Relaxed surfaces of AlTi4BN2 (P63/mmc)

Miller indices refer to the conventional cell with roughly a = 3.0 Å, c = 23.7 Å. A slab's termination, or an adsorbate's site, needn't be the most stable one. Unless it was free, the lattice is the bulk crystal's, which may come from another functional.

A (10-10) slab (8 Al, 8 B, 16 N and 32 Ti atoms), relaxed in r2SCAN:
64
Lattice="3.0478 0 0 0 23.5391 0 0 0 29.657" pbc="T T F"
Al 0 17.654 7.719
Ti 1.524 15.431 8.466
Ti 1.524 19.877 8.466
N 0 14.274 9.09
N 0 21.035 9.09
Ti 1.524 13.113 10.045
Ti 1.524 22.195 10.045
Al 1.524 17.654 10.16
B 0 0.166 10.67
B 0 11.603 10.67
Ti 0 15.443 10.91
Ti 0 19.865 10.91
N 1.524 14.267 11.74
N 1.524 21.041 11.74
Ti 1.524 1.346 11.811
Ti 1.524 10.423 11.811
Ti 0 13.021 12.634
Al 0 17.654 12.646
Ti 0 22.288 12.634
N 0 2.64 12.672
N 0 9.13 12.672
B 1.524 0.034 13.481
B 1.524 11.735 13.481
Ti 1.524 15.404 13.457
Ti 1.524 19.905 13.457
Ti 1.524 3.618 13.579
Ti 1.524 8.152 13.579
Ti 0 1.269 14.42
Ti 0 10.5 14.42
N 0 14.315 14.354
N 0 20.993 14.354
Al 0 5.885 14.49
Ti 1.524 13.039 15.237
Al 1.524 17.654 15.167
Ti 1.524 22.27 15.237
N 1.524 2.546 15.303
N 1.524 9.224 15.303
Ti 0 15.387 16.078
Ti 0 19.921 16.078
Ti 0 3.634 16.2
Ti 0 8.135 16.2
B 0 11.804 16.176
B 0 23.505 16.176
Ti 1.524 1.251 17.023
Al 1.524 5.885 17.011
Ti 1.524 10.518 17.023
N 1.524 14.409 16.985
N 1.524 20.899 16.985
Ti 0 13.116 17.846
Ti 0 22.193 17.846
N 0 2.498 17.917
N 0 9.272 17.917
Ti 1.524 3.674 18.747
Ti 1.524 8.096 18.747
B 1.524 11.936 18.987
B 1.524 23.373 18.987
Al 0 5.885 19.497
Ti 0 1.344 19.612
Ti 0 10.426 19.612
N 1.524 2.504 20.567
N 1.524 9.265 20.567
Ti 0 3.662 21.191
Ti 0 8.108 21.191
Al 1.524 5.885 21.938

A (10-11) slab (8 Al, 8 B, 16 N and 32 Ti atoms), relaxed in r2SCAN with the first 38 atoms held:
64
Lattice="3.0478 0 0 1.5239 23.6866 0 0 0 29.7531" pbc="T T F"
N 3.048 8.339 11.652
Ti 3.048 12.181 12.083
N 1.524 20.133 12.089
Ti 1.524 7.176 12.407
Ti 3.048 0.289 12.52
Al 3.048 16.76 12.596
B 1.524 10.814 12.815
Al 3.048 4.868 13.033
Ti 3.048 21.339 13.109
Ti 1.524 14.451 13.223
N 1.524 1.495 13.54
Ti 3.048 9.447 13.547
Ti 1.524 18.873 13.718
N 3.048 13.289 13.978
B 1.524 22.51 14.126
N 1.524 8.045 14.275
Ti 3.048 2.461 14.534
Ti 1.524 11.887 14.706
N 3.048 19.839 14.712
Ti 3.048 6.882 15.03
Ti 3.048 23.681 15.143
Al 1.524 16.466 15.219
B 3.048 10.52 15.438
Al 1.524 4.574 15.656
Ti 1.524 21.045 15.733
Ti 3.048 14.157 15.846
N 3.048 1.201 16.163
Ti 1.524 9.153 16.17
Ti 3.048 18.578 16.341
N 1.524 12.995 16.601
B 3.048 22.216 16.749
N 3.048 7.75 16.898
Ti 1.524 2.167 17.157
Ti 3.048 11.593 17.329
N 1.524 19.545 17.335
Ti 1.524 6.588 17.653
Ti 1.524 23.387 17.766
B 1.524 10.226 18.061
Al 3.048 17.283 7.677
Ti 1.524 15.01 8.21
N 3.048 13.802 8.712
Ti 1.524 19.386 8.689
N 3.048 20.455 9.448
Ti 1.524 12.552 9.535
B 3.048 10.999 9.991
Al 1.524 17.014 10.118
Ti 1.524 21.487 10.527
Ti 3.048 14.757 10.657
Ti 1.524 9.699 10.986
Ti 3.048 19.102 11.133
B 3.048 22.913 11.301
N 1.524 13.517 11.362
Al 3.048 4.283 18.2
Ti 3.048 20.724 18.289
Ti 3.048 8.769 18.686
N 1.524 0.848 18.763
B 1.524 21.78 19.542
N 1.524 7.556 19.567
Ti 3.048 1.926 19.739
Ti 3.048 6.346 20.08
Ti 3.048 23.187 20.321
Al 1.524 4.106 20.673
N 3.048 0.563 21.436
Ti 1.524 1.641 22.067

A (10-12) slab (10 Al, 10 B, 20 N and 40 Ti atoms), relaxed in r2SCAN:
80
Lattice="3.0478 0 0 0 24.1237 0 0 0 31.7549" pbc="T T F"
Ti 0 19.222 7.699
N 1.524 20.229 8.433
Al 0 16.649 8.839
Ti 1.524 14.373 9.174
N 0 13.109 9.533
Ti 0 21.167 9.647
Ti 1.524 18.703 9.989
Ti 1.524 11.774 10.204
B 0 10.167 10.483
B 1.524 22.488 10.551
N 0 19.675 11.072
Ti 1.524 8.77 11.336
Al 1.524 16.207 11.281
Ti 0 13.859 11.557
N 0 7.328 11.907
Ti 0 23.407 11.894
N 1.524 12.543 12.114
Ti 1.524 20.708 12.189
Ti 0 18.217 12.534
Ti 1.524 6.193 12.594
Ti 0 11.142 12.704
N 1.524 0.342 12.984
Al 0 3.858 13.083
B 1.524 9.695 13.249
B 0 21.803 13.285
N 1.524 19.096 13.617
Al 0 15.656 13.759
Ti 0 8.299 13.908
Ti 0 1.206 14.016
Ti 1.524 13.297 14.05
Ti 1.524 22.841 14.433
N 1.524 6.846 14.505
N 0 12.02 14.654
Ti 0 20.151 14.753
Ti 1.524 17.645 15.111
Ti 0 5.635 15.186
Ti 1.524 10.591 15.255
Al 1.524 3.242 15.46
N 0 23.956 15.551
B 0 9.174 15.877
B 1.524 21.236 15.877
N 0 18.516 16.204
Al 1.524 15.106 16.295
Ti 1.524 7.756 16.5
Ti 1.524 0.703 16.644
Ti 0 12.713 16.569
Ti 0 22.32 17.002
N 0 6.328 17.101
N 1.524 11.502 17.25
Ti 1.524 19.631 17.322
Ti 1.524 5.051 17.705
Ti 0 17.142 17.739
Ti 0 10.049 17.846
Al 0 2.692 17.996
N 1.524 23.376 18.138
B 1.524 8.653 18.506
B 0 20.668 18.47
Al 0 14.489 18.671
N 1.524 18.006 18.771
Ti 0 7.206 19.051
Ti 0 0.131 19.221
Ti 1.524 12.155 19.161
N 1.524 5.805 19.641
Ti 1.524 21.763 19.566
N 0 11.02 19.848
Ti 0 19.065 19.861
Ti 0 4.489 20.198
Ti 1.524 9.578 20.419
Al 1.524 2.141 20.474
N 0 22.796 20.683
B 1.524 19.984 21.203
B 0 8.181 21.272
Ti 1.524 6.574 21.551
Ti 1.524 23.769 21.766
Ti 0 21.305 22.108
N 0 5.239 22.222
Ti 1.524 3.975 22.581
Al 0 1.699 22.916
N 1.524 22.243 23.322
Ti 0 23.249 24.056

A (0001) slab (2 Al, 2 B, 4 N and 8 Ti atoms), relaxed in r2SCAN with the first 9 atoms held:
16
Lattice="3.0478 0 0 -1.5239 2.6395 0 0 0 36.0146" pbc="T T F"
Ti 1.524 0.88 12.287
N 0 1.76 13.6
Ti 0 0 14.671
Al 1.524 0.88 16.895
Ti 0 0 19.12
N 0 1.76 20.191
Ti 1.524 0.88 21.503
B 0 0 22.78
Ti 0 1.76 24.057
Ti 0 0 7.388
N 1.524 0.88 8.386
Ti 0 1.76 9.741
B 0 0 11.009
N 1.524 0.88 25.354
Ti 0 0 26.444
Al 0 1.76 28.624
